Relaxed point defects in Sr5La6Nb4O24 (I41/a)

Each is one defect in a periodic cell, named by the atoms that it adds and removes. Nearby atoms may have rearranged, and its site needn't be the most stable one. Unless it was free, the lattice is the bulk crystal's, which may come from another functional.

Nb in place of one Sr atom (La12Nb9O48Sr9, charge +2, atomic moments summing to 0.9 μB), loosely relaxed in r2SCAN:
78
Lattice="-11.6395 0 0 0 -11.6395 0 -5.8197 -5.8197 8.2363" pbc="T T T"
Nb -5.823 -11.616 0.024
Nb -5.837 -5.86 0.028
O -1.414 -4.495 0.259
O -10.243 -1.345 0.259
O -7.032 -10.053 0.476
O -4.63 -7.426 0.483
O -10.242 -4.596 0.462
O -1.414 -1.251 0.462
La -3.47 -3.245 0.612
La -8.191 -2.598 0.619
O -4.497 -10.695 1.199
O -7.169 -6.783 1.192
Nb -11.654 -8.744 1.374
O -6.751 -12.564 1.563
O -4.914 -4.915 1.571
La -11.648 -2.92 1.848
Sr -8.969 -11.097 1.927
O -11.494 -10.79 1.871
O -11.804 -6.692 1.871
Sr -2.687 -6.378 1.931
O -1.989 -8.802 2.217
O -9.675 -8.673 2.223
La -5.835 -8.737 2.219
Sr -2.318 -11.363 2.268
Sr -9.341 -6.119 2.272
O -7.804 -3.885 2.631
O -3.856 -1.958 2.635
O -9.713 -13.286 2.895
O -13.57 -4.198 2.91
O -12.939 -13.344 3.546
La -5.524 -12.105 3.541
La -6.14 -5.372 3.55
O -4.365 -7.39 3.646
O -10.359 -4.135 3.553
O -7.301 -10.09 3.653
O -4.249 -10.104 3.866
O -7.414 -7.374 3.861
Nb -14.529 -2.919 4.104
Nb -8.77 -2.922 4.104
Nb -8.85 -8.753 4.159
Nb -14.451 -8.726 4.16
O -9.961 -10.33 4.404
O -13.346 -7.146 4.395
O -7.179 -13.376 4.532
O -4.475 -4.102 4.536
La -11.384 -12.163 4.714
O -13.128 -10.166 4.656
O -10.174 -7.312 4.66
La -11.916 -5.317 4.719
O -15.329 -13.317 5.434
O -7.956 -4.167 5.424
O -13.578 -15.506 5.638
O -9.719 -13.612 5.63
Sr -5.832 -8.74 5.768
Sr -8.264 -11.455 5.981
Sr -15.031 -6.024 5.983
O -8.339 -8.85 6.067
La -11.645 -8.739 6.065
O -14.963 -8.625 6.065
La -5.838 -14.561 6.267
O -5.688 -11.329 6.258
O -5.974 -6.148 6.256
Sr -14.717 -11.084 6.393
Sr -8.584 -6.391 6.392
O -12.587 -12.574 6.725
O -10.704 -4.896 6.732
O -10.385 -10.689 7.095
O -12.905 -6.784 7.081
La -9.196 -14.826 7.602
La -14.097 -14.283 7.603
O -15.931 -16.076 7.76
O -7.374 -13.042 7.76
O -12.852 -10.054 7.815
O -10.442 -7.418 7.823
O -6.988 -15.766 8.11
O -16.321 -13.365 8.11
Nb -5.887 -11.664 8.166
Nb -5.772 -5.821 8.163

Nb in place of one La atom (La11Nb9O48Sr10, charge +2), loosely relaxed in r2SCAN:
78
Lattice="-11.6395 0 0 0 -11.6395 0 -5.8197 -5.8197 8.2363" pbc="T T T"
Nb -5.881 -11.584 0.083
Nb -0.098 -5.705 0.061
O -1.714 -4.559 0.169
O -10.188 -1.296 0.219
O -7.022 -10.11 0.416
O -10.352 -4.286 0.381
O -4.591 -7.373 0.483
La -8.204 -2.617 0.491
O -1.724 -1.851 0.592
Nb -3.292 -3.035 0.936
O -4.54 -4.632 1.197
O -6.969 -6.589 1.321
O -4.616 -10.856 1.396
O -6.8 -12.613 1.521
O -11.562 -11.367 1.924
Sr -2.71 -6.298 1.916
La -11.572 -2.754 1.911
Sr -8.928 -11.154 1.957
O -9.052 -8.567 2.038
O -11.754 -6.202 1.955
Sr -2.357 -11.469 2.236
O -2.596 -8.858 2.184
Sr -9.245 -5.964 2.216
Sr -11.602 -8.714 2.251
La -5.668 -8.624 2.326
O -3.866 -2.039 2.461
O -7.789 -3.85 2.594
O -2.123 -3.989 2.717
O -9.668 -13.241 3.001
La -5.523 -12.016 3.527
O -7.257 -10.119 3.618
La -6.107 -5.275 3.622
O -10.306 -4.098 3.641
O -12.993 -13.321 3.717
O -4.405 -7.201 3.72
Nb -8.662 -8.731 4.046
O -7.369 -7.247 3.959
O -10.138 -10.091 4.083
O -4.385 -9.979 4.063
Nb -14.453 -14.585 4.234
Nb -8.698 -14.57 4.154
Nb -14.462 -8.719 4.168
O -13.325 -7.125 4.232
O -7.168 -13.282 4.531
O -13.077 -10.084 4.509
O -10.183 -7.311 4.485
La -11.281 -12.154 4.685
O -4.454 -4.06 4.652
La -11.762 -5.433 4.753
O -3.842 -13.144 5.132
O -7.702 -4.153 5.367
O -13.553 -15.519 5.652
O -9.66 -13.711 5.691
O -8.371 -8.932 5.949
Sr -15.012 -6.049 5.972
Sr -8.234 -11.455 6.058
La -11.377 -8.85 6.064
Sr -5.767 -8.782 6.052
O -14.892 -8.586 6.114
La -5.753 -14.216 6.282
O -5.776 -11.329 6.295
Sr -14.773 -11.103 6.367
Sr -8.45 -6.471 6.446
O -5.915 -6.321 6.359
O -10.519 -10.966 6.665
O -12.663 -12.613 6.794
O -10.537 -5.081 6.841
O -12.696 -6.862 7.003
La -9.109 -14.852 7.724
O -16.111 -15.871 7.811
O -12.774 -10.057 7.756
La -14.098 -14.161 7.889
O -7.215 -13.184 7.853
O -16.003 -12.861 8.014
O -10.213 -7.856 7.993
Nb -17.334 -17.291 8.181
O -7.464 -16.484 8.163
Nb -11.603 -11.653 8.174
